Relaxed structures: Cmcm BaPd(010) on R-3c LaCuO3(11-20)

6 cells of BaPd(010) on 3 of LaCuO3(11-20), with [001] along [1-102]; the film is strained by +1.8% and +0.6% in the plane and −1.5% along its normal. The learned potential PET-MAD placed the film on the substrate, for up to three pairs of terminations. DFT then relaxed up to 6 Å on each side of the interface, with the rest of the substrate held and the rest of the film rigid, and the same atoms of each slab alone.

The interface (24 Ba, 30 Cu, 30 La, 90 O and 24 Pd atoms), relaxed in r2SCAN+rVV10:
198
Lattice="5.2626 7.6855 0 -10.94 7.6855 0 0 0 38.4" pbc="T T F"
O -3.735 3.8 7.198
O 1.666 3.8 7.198
O -7.274 7.723 7.204
O -1.873 7.723 7.204
O 3.527 7.724 7.204
O -3.873 11.485 7.198
O -5.485 5.765 8.023
O -0.084 5.765 8.023
O -5.623 13.451 8.023
Cu -5.337 3.856 8.155
Cu 0.064 3.857 8.155
La -2.809 5.762 8.179
La 2.592 5.762 8.179
Cu -5.669 7.669 8.159
Cu -0.268 7.669 8.159
Cu 5.133 7.669 8.159
La -8.274 9.603 8.22
La -2.873 9.603 8.22
La 2.527 9.603 8.22
Cu -5.476 11.542 8.155
La -2.947 13.447 8.179
O -0.03 1.921 8.349
O -5.569 9.607 8.349
O -0.168 9.607 8.349
O -1.496 3.95 9.247
O -7.035 11.635 9.247
O -1.635 11.635 9.247
O -9.514 7.583 9.258
O -4.113 7.583 9.258
O 1.288 7.583 9.258
O -4.234 3.967 9.841
O 1.167 3.967 9.841
O -6.775 7.559 9.838
O -1.374 7.559 9.838
O 4.027 7.559 9.838
O -4.372 11.652 9.841
O -2.73 1.924 10.695
O -8.269 9.609 10.695
O -2.868 9.609 10.695
La -0.036 1.919 10.883
Cu -2.752 3.837 10.933
La -5.505 5.761 10.905
La -0.105 5.761 10.905
Cu -8.257 7.691 10.933
Cu -2.856 7.691 10.933
Cu 2.545 7.691 10.933
La -5.575 9.604 10.883
La -0.174 9.604 10.883
Cu -8.291 11.522 10.933
Cu -2.891 11.522 10.933
La -5.644 13.446 10.905
O -8.202 5.764 11.135
O -2.802 5.764 11.135
O 2.599 5.764 11.135
O -1.276 3.675 12.119
O -9.73 7.855 12.121
O -4.329 7.855 12.121
O 1.072 7.855 12.121
O -6.815 11.36 12.119
O -1.415 11.36 12.119
O -3.99 3.662 12.417
O 1.411 3.662 12.417
O -7.02 7.866 12.417
O -1.619 7.866 12.417
O 3.782 7.866 12.417
O -4.128 11.347 12.417
O -5.505 5.764 13.398
O -0.104 5.764 13.398
O -5.643 13.45 13.398
Cu 0 0 13.655
La -2.735 1.921 13.655
Cu -5.47 3.843 13.655
Cu -0.069 3.843 13.655
La -8.205 5.764 13.655
La -2.804 5.764 13.655
La 2.597 5.764 13.655
Cu -5.539 7.686 13.655
Cu -0.138 7.686 13.655
La -8.274 9.607 13.655
La -2.873 9.607 13.655
Cu -5.608 11.528 13.655
O -0.035 1.921 13.913
O -5.574 9.607 13.913
O -0.173 9.607 13.913
O -1.664 11.588 14.848
O -7.078 11.671 14.831
O -1.537 3.974 14.86
O -9.447 7.49 14.851
O 1.311 7.52 14.866
O -4.102 7.554 14.906
O 1.155 3.996 15.193
O -4.222 4.087 15.229
O -6.785 7.51 15.179
O 3.996 7.649 15.177
O -4.419 11.5 15.343
O -1.377 7.773 15.37
O -8.339 9.628 16.214
La -5.704 13.485 16.218
La -5.524 5.783 16.335
La -0.052 5.78 16.286
La -5.567 9.514 16.328
La -0.159 9.68 16.286
O 2.369 9.684 16.304
La -0.036 1.975 16.382
Cu -2.757 3.953 16.431
Cu -8.244 7.656 16.361
Cu 2.51 7.713 16.407
Cu -8.282 11.494 16.404
O 2.691 5.733 16.506
Cu -2.931 11.451 16.491
O -3.069 13.325 16.542
O -2.487 5.87 16.647
Cu -2.825 7.689 16.621
O -2.978 9.567 16.811
O -9.682 7.79 17.516
O -6.768 11.199 17.604
O -1.318 3.779 17.65
O 0.993 7.68 17.67
O -1.458 11.561 17.668
O -4.262 7.284 17.916
O -6.975 7.736 17.865
O 3.799 7.904 17.966
O 1.317 3.841 18.082
O -4.062 4.018 18.135
O -5.81 13.513 18.772
La -2.805 1.994 18.897
La 2.596 5.802 18.855
La -3.308 13.407 18.903
La -8.337 9.523 19.053
Cu -5.667 15.347 19.126
Cu -5.48 4.508 19.178
La -2.578 5.669 19.191
Cu -5.479 7.817 19.183
Cu -0.136 3.78 19.406
Cu -6.004 11.626 19.373
O 0.058 1.845 19.455
La -2.202 9.989 19.499
O -4.185 11.219 19.555
O -1.566 7.712 19.654
O 0.208 5.669 19.918
Cu 0.31 7.66 19.97
O 0.29 9.615 20.009
O -6.824 4.803 20.385
O -9.453 7.473 20.404
O -7.67 11.548 20.394
O -1.851 3.552 20.517
O -6.536 8.497 20.52
O 2.119 7.563 20.771
O -3.722 6.075 21.428
Ba -0.565 1.17 21.801
O -2.671 9.732 21.82
Ba -5.23 10.201 21.809
Ba -4.301 3.645 21.879
Ba 1.703 4.934 21.998
Ba -7.436 6.665 21.97
Ba -1.721 7.463 22.215
Pd 1.679 8.028 22.87
Pd -4.507 6.77 23.292
Pd -2.058 10.825 23.436
Pd -5.76 13.309 23.466
Pd -8.473 9.523 23.553
Pd -1.148 4.264 23.703
Pd -2.587 2.201 24.566
Pd 0.268 6.347 24.649
Pd -9.734 7.537 24.676
Pd -7.113 11.423 24.673
Pd -6.057 5.045 24.767
Pd -3.539 8.81 24.763
Ba 3.287 6.899 25.399
Ba -0.347 9.408 25.414
Ba -6.593 8.157 25.522
Ba -3.953 11.962 25.458
Ba 0.658 3 25.607
Ba -3.032 5.54 25.569
Ba -2.481 2.366 27.997
Ba -6.128 4.928 27.997
Ba 0.15 6.208 27.997
Ba -9.775 7.489 27.997
Ba -3.497 8.77 27.997
Ba -7.143 11.332 27.997
Pd 0.66 3.01 28.839
Pd -2.986 5.572 28.839
Pd 3.292 6.853 28.839
Pd -6.633 8.134 28.839
Pd -0.355 9.415 28.839
Pd -4.002 11.976 28.839
Pd -0.652 1.09 30.277
Pd -4.298 3.652 30.277
Pd 1.98 4.933 30.277
Pd -7.945 6.214 30.277
Pd -1.667 7.495 30.277
Pd -5.314 10.056 30.277
Ba -1.16 4.293 31.278
Ba -4.807 6.855 31.278
Ba 1.471 8.136 31.278
Ba -8.453 9.417 31.278
Ba -2.175 10.698 31.278
Ba -5.822 13.26 31.278

The strained slab of Cmcm BaPd(010) alone (24 Ba and 24 Pd atoms), relaxed in r2SCAN+rVV10:
48
Lattice="5.2626 7.6855 0 -10.94 7.6855 0 0 0 22.4" pbc="T T F"
Ba -0.633 1.088 6.684
Ba -4.279 3.652 6.679
Ba 1.999 4.935 6.682
Ba -7.923 6.216 6.683
Ba -1.648 7.492 6.678
Ba -5.294 10.059 6.685
Pd -1.142 4.287 7.693
Pd -4.79 6.847 7.68
Pd 1.487 8.129 7.686
Pd -8.437 9.413 7.696
Pd -2.159 10.69 7.695
Pd -5.802 13.253 7.689
Pd -2.465 2.367 9.121
Pd -6.107 4.931 9.123
Pd 0.171 6.212 9.125
Pd -9.752 7.488 9.125
Pd -3.477 8.763 9.121
Pd -7.122 11.336 9.124
Ba 0.682 3.009 9.955
Ba -2.965 5.571 9.954
Ba 3.315 6.85 9.953
Ba -6.608 8.132 9.956
Ba -0.333 9.413 9.951
Ba -3.979 11.976 9.952
Ba -2.457 2.367 12.441
Ba -6.104 4.928 12.441
Ba 0.174 6.209 12.441
Ba -9.75 7.49 12.441
Ba -3.473 8.771 12.441
Ba -7.119 11.333 12.441
Pd 0.685 3.011 13.283
Pd -2.962 5.573 13.283
Pd 3.316 6.854 13.283
Pd -6.609 8.135 13.283
Pd -0.331 9.416 13.283
Pd -3.977 11.977 13.283
Pd -0.627 1.091 14.721
Pd -4.274 3.653 14.721
Pd 2.004 4.934 14.721
Pd -7.921 6.215 14.721
Pd -1.643 7.496 14.721
Pd -5.289 10.057 14.721
Ba -1.136 4.294 15.722
Ba -4.782 6.856 15.722
Ba 1.496 8.137 15.722
Ba -8.429 9.418 15.722
Ba -2.151 10.699 15.722
Ba -5.798 13.261 15.722

The interface (24 Ba, 30 Cu, 30 La, 90 O and 24 Pd atoms), relaxed in r2SCAN+rVV10:
198
Lattice="5.2626 7.6855 0 -10.94 7.6855 0 0 0 38.4" pbc="T T F"
O -3.777 3.811 7.206
O 1.623 3.811 7.206
O -9.24 7.712 7.157
O -3.839 7.712 7.157
O 1.562 7.712 7.157
O -3.916 11.496 7.206
Cu -5.397 3.846 8.144
Cu 0.004 3.846 8.144
O -5.632 5.751 8.06
O -0.231 5.751 8.06
Cu -10.841 7.657 8.145
Cu -5.44 7.657 8.145
Cu -0.039 7.658 8.145
Cu -5.535 11.531 8.144
O -5.771 13.437 8.06
La -2.925 5.768 8.215
La 2.476 5.768 8.215
La -8.37 9.611 8.212
La -2.969 9.611 8.212
La 2.432 9.611 8.212
La -3.063 13.453 8.215
O -0.102 1.909 8.334
O -5.641 9.594 8.334
O -0.24 9.594 8.334
O -1.502 3.935 9.287
O -7.041 11.62 9.287
O -1.64 11.62 9.287
O -6.856 7.574 9.419
O -1.455 7.574 9.419
O 3.946 7.574 9.419
O -9.584 7.494 9.714
O -4.183 7.494 9.714
O 1.218 7.494 9.714
O -4.225 3.97 9.822
O 1.176 3.97 9.822
O -4.363 11.656 9.822
O -8.294 9.59 10.687
O -2.893 9.59 10.687
O 2.508 9.59 10.687
La -0.041 1.894 10.872
Cu -2.745 3.821 10.926
La -5.552 5.748 10.868
La -0.151 5.748 10.868
Cu -8.235 7.678 10.947
Cu -2.834 7.678 10.947
Cu 2.566 7.678 10.947
La -5.58 9.579 10.872
La -0.18 9.579 10.872
Cu -8.284 11.506 10.926
Cu -2.883 11.506 10.926
La -5.69 13.433 10.868
O -8.114 5.754 11.136
O -2.713 5.754 11.136
O 2.688 5.754 11.136
O -1.279 3.626 12.114
O -6.819 11.311 12.114
O -1.418 11.311 12.114
O -9.688 7.863 12.238
O -4.287 7.864 12.238
O 1.113 7.864 12.238
O -3.99 3.662 12.398
O 1.411 3.662 12.398
O -7.02 7.866 12.398
O -1.619 7.866 12.398
O 3.782 7.866 12.398
O -4.128 11.347 12.398
O -5.505 5.764 13.38
O -0.104 5.764 13.38
O -5.643 13.45 13.38
Cu 0 0 13.637
La -2.735 1.921 13.637
Cu -5.47 3.843 13.637
Cu -0.069 3.843 13.637
La -8.205 5.764 13.637
La -2.804 5.764 13.637
La 2.597 5.764 13.637
Cu -5.539 7.686 13.637
Cu -0.138 7.686 13.637
La -8.274 9.607 13.637
La -2.873 9.607 13.637
Cu -5.608 11.528 13.637
O -0.035 1.921 13.894
O -5.574 9.607 13.894
O -0.173 9.607 13.894
O -1.521 4.027 14.868
O -9.523 7.541 14.884
O 1.316 7.508 14.892
O -4.107 7.574 14.89
O -1.67 11.725 14.91
O -7.025 11.752 15.032
O 1.146 3.998 15.063
O -1.381 7.508 15.098
O -4.367 11.649 15.149
O -4.25 3.922 15.206
O -6.787 7.501 15.164
O 4.04 7.484 15.195
La -0.111 5.794 16.133
O -8.168 9.627 16.201
O -2.629 1.913 16.257
La -0.045 1.929 16.331
La -5.546 5.771 16.254
O -2.728 9.561 16.296
La -5.571 9.655 16.319
La -0.154 9.663 16.297
La -5.588 13.521 16.35
Cu -2.787 3.833 16.421
Cu 2.575 7.648 16.445
Cu -8.207 7.686 16.391
Cu -2.844 7.65 16.381
Cu -8.294 11.524 16.421
Cu -2.882 11.526 16.416
O -2.926 5.745 16.526
O -2.99 13.463 16.596
O 2.58 5.704 16.737
O -4.411 7.724 17.645
O -9.64 7.842 17.597
O 1.031 7.958 17.572
O -1.342 3.831 17.669
O -1.408 11.549 17.746
O -4.14 11.321 17.836
O 1.388 3.588 17.873
O -1.482 7.539 18.003
O 3.942 7.69 18.043
O -6.931 7.719 18.117
O -4.058 3.628 18.208
O -6.764 11.038 18.206
Cu 0.093 4.448 18.865
La -2.823 5.748 18.902
Cu 0.109 7.173 19.003
La -8.417 9.466 18.978
La -2.709 9.49 18.952
La 2.64 9.494 18.997
La 2.886 5.465 19.121
La -3.012 13.401 19.058
Cu -5.442 7.926 19.196
Cu -5.481 4.052 19.34
O -5.665 13.46 19.282
Cu -5.349 11.207 19.375
Cu -5.663 15.351 19.397
O -0.165 1.832 19.678
O -0.708 5.67 20.042
O 1.77 7.315 19.996
O -3.787 7.635 20.134
O -0.95 9.614 20.394
O -6.433 5.177 20.518
O -9.385 7.492 20.551
O -3.947 11.402 20.608
O -6.46 8.518 20.662
O 2.334 3.755 21.008
O -2.969 2.722 21.246
Ba -0.492 3.529 21.613
Ba 0.732 8.34 21.884
Ba -5.344 13.264 21.912
Ba -5.063 6.76 22.028
Ba -1.941 11.053 22.126
Ba -8.226 9.105 22.247
Pd 2.446 4.792 22.84
Pd -3.628 3.631 23.015
Pd -5.13 10.018 23.245
Pd -0.412 0.954 23.763
Pd -1.564 7.626 23.99
Pd -7.816 6.206 24.088
Pd 3.292 6.67 24.5
Pd 0.965 3.055 24.645
Pd -2.931 5.502 24.718
Pd -0.098 9.715 24.722
Pd -6.404 8.272 24.839
Pd -3.97 11.831 24.802
Ba -2.369 2.345 25.411
Ba 0.375 6.006 25.377
Ba -7.016 11.367 25.388
Ba -5.828 4.848 25.666
Ba -3.472 8.825 25.67
Ba -9.732 7.448 25.805
Ba 0.785 2.965 28.069
Ba -2.862 5.527 28.069
Ba 3.416 6.808 28.069
Ba -6.508 8.088 28.069
Ba -0.23 9.369 28.069
Ba -3.877 11.931 28.069
Pd -2.351 2.328 28.91
Pd -5.998 4.89 28.91
Pd 0.28 6.171 28.91
Pd -9.645 7.452 28.91
Pd -3.366 8.733 28.91
Pd -7.013 11.295 28.91
Pd -1.032 4.251 30.349
Pd -4.678 6.813 30.349
Pd 1.599 8.094 30.349
Pd -8.325 9.375 30.349
Pd -2.047 10.655 30.349
Pd -5.694 13.217 30.349
Ba -0.525 1.05 31.349
Ba -4.172 3.611 31.349
Ba 2.106 4.892 31.349
Ba -7.818 6.173 31.349
Ba -1.54 7.454 31.349
Ba -5.187 10.016 31.349
